Relaxed structures: In0.1875Al0.5Ga0.3125As/GaAs on In0.1875Al0.5Ga0.3125As(110)

Each layer is strained to the substrate's lattice, and an alloy is one quasirandom cell.

Bulk In0.1875Al0.5Ga0.3125As, strained in its (110) plane (8 Al, 16 As, 5 Ga and 3 In atoms), relaxed in r2SCAN+rVV10:
32
Lattice="8.1176 0 0 0 11.48 0 0 0 8.1166" pbc="T T T"
In 0.001 0.002 1.014
As 2.03 4.129 1.013
As 6.087 4.131 1.014
In 4.06 5.742 1.015
In 8.116 5.738 1.014
As 2.122 9.963 1.016
As 6 9.965 1.014
Al 4.06 11.47 1.017
As 4.057 1.408 3.057
Ga 6.072 2.845 3.094
Al 2.046 2.851 3.091
As 4.059 7.236 3.147
As 0 7.255 3.131
Ga 2.042 8.637 3.093
Ga 6.075 8.636 3.09
As 0.003 1.495 3.151
Al 4.058 0.002 5.073
Al 8.117 0.003 5.071
As 2.043 4.331 5.073
As 6.074 4.328 5.076
Al 4.06 5.747 5.071
Ga 8.115 5.748 5.07
As 2.028 10.094 5.078
As 6.088 10.095 5.073
As 0.001 1.497 6.991
As 4.056 7.236 6.996
As 0 7.255 7.01
As 4.058 1.407 7.09
Al 2.046 2.847 7.054
Al 6.073 2.841 7.056
Al 2.042 8.634 7.059
Ga 6.075 8.632 7.055

Bulk GaAs, strained in its (110) plane (GaAs), relaxed in r2SCAN+rVV10:
{"group": "Imm2", "cell": {"a": 3.964, "b": 4.059, "c": 5.74}, "sites": [["As", "2a", 0, 0, 0.4986], ["Ga", "2b", 0, 0.5, 0.2514]]}

A superlattice of the two layers (16 Al, 64 As, 42 Ga and 6 In atoms), relaxed in r2SCAN:
128
Lattice="8.1176 0 0 0 11.48 0 0 0 32.0901" pbc="T T T"
In 0.001 5.728 1.042
In 4.058 5.729 1.035
In 0 11.465 1.042
As 2.029 4.118 1.055
As 6.088 4.121 1.057
As 2.123 9.952 1.061
As 5.996 9.952 1.06
Al 4.061 11.455 1.065
As 4.055 1.395 3.098
Al 2.043 2.834 3.129
Ga 6.073 2.828 3.133
Ga 2.044 8.619 3.132
Ga 6.073 8.619 3.133
As 0.003 1.476 3.185
As 0 7.241 3.167
As 4.059 7.216 3.18
As 2.043 4.317 5.106
As 6.075 4.316 5.112
Al 4.06 5.73 5.108
Ga 8.116 5.737 5.106
As 2.029 10.081 5.113
As 6.087 10.081 5.112
Al 4.058 11.468 5.11
Al 8.117 11.468 5.109
As 0.002 1.482 7.03
As 0.002 7.243 7.048
As 4.055 7.219 7.035
As 4.058 1.398 7.12
Al 2.045 2.833 7.084
Al 6.074 2.827 7.087
Al 2.043 8.621 7.091
Ga 6.075 8.617 7.09
As 2.03 4.115 9.157
As 6.088 4.118 9.157
In 0 5.728 9.171
In 4.059 5.73 9.178
As 2.125 9.952 9.158
As 5.998 9.955 9.158
In 0.002 11.47 9.175
Al 4.06 11.458 9.156
As 4.056 1.39 11.193
Al 2.046 2.833 11.228
Ga 6.073 2.827 11.229
Ga 2.045 8.631 11.235
Ga 6.074 8.63 11.233
As 0.005 1.476 11.322
As 4.059 7.226 11.316
As 0.001 7.253 11.287
As 2.039 4.323 13.193
As 6.08 4.321 13.195
Al 4.06 5.739 13.248
Ga 8.116 5.741 13.221
As 2.029 10.077 13.224
As 6.088 10.077 13.219
Al 4.059 11.476 13.214
Al 8.117 11.476 13.257
As 0 1.464 15.221
As 4.058 1.465 15.188
Al 2.028 2.878 15.191
Al 6.09 2.874 15.192
As 0.002 7.188 15.21
As 4.057 7.195 15.219
Al 2.03 8.608 15.196
Ga 6.089 8.606 15.195
Ga 0 0.006 17.197
Ga 4.058 0.006 17.181
As 2.03 4.327 17.178
As 6.087 4.326 17.179
Ga 4.06 5.746 17.2
Ga 8.116 5.744 17.194
As 2.027 10.065 17.179
As 6.089 10.065 17.18
As 4.059 1.455 19.168
As 8.117 1.457 19.174
Ga 2.03 2.876 19.165
Ga 6.087 2.876 19.167
As 0 7.198 19.171
As 4.058 7.198 19.175
Ga 2.029 8.618 19.169
Ga 6.087 8.616 19.168
Ga 0 0.004 21.151
Ga 4.059 0.004 21.153
As 2.03 4.323 21.153
As 6.087 4.323 21.154
Ga 0 5.744 21.151
Ga 4.058 5.743 21.151
As 2.029 10.065 21.155
As 6.088 10.065 21.154
As 0 1.456 23.13
As 4.058 1.452 23.142
Ga 2.03 2.873 23.141
Ga 6.087 2.873 23.142
As 0 7.197 23.133
As 4.058 7.197 23.129
Ga 2.03 8.615 23.141
Ga 6.087 8.615 23.14
Ga 0 0.006 25.107
Ga 4.059 0.005 25.133
As 2.03 4.327 25.123
As 6.087 4.327 25.124
Ga 0 5.743 25.111
Ga 4.059 5.745 25.105
As 2.028 10.066 25.127
As 6.089 10.066 25.127
As 0 1.462 27.081
As 4.059 1.462 27.118
Ga 2.029 2.879 27.113
Ga 6.088 2.879 27.114
As 0 7.184 27.098
As 4.059 7.194 27.083
Ga 2.027 8.609 27.11
Ga 6.09 8.609 27.109
Ga 0 0.002 29.048
Ga 4.059 0 29.094
As 2.037 4.323 29.111
As 6.081 4.322 29.114
Ga 0 5.741 29.088
Ga 4.059 5.74 29.055
As 2.029 10.076 29.087
As 6.089 10.076 29.086
As 0 1.474 30.989
As 4.059 7.227 30.99
As 0 7.256 31.018
As 4.058 1.387 31.117
Ga 2.048 2.828 31.07
Ga 6.07 2.826 31.074
Ga 2.044 8.632 31.072
Ga 6.074 8.632 31.071
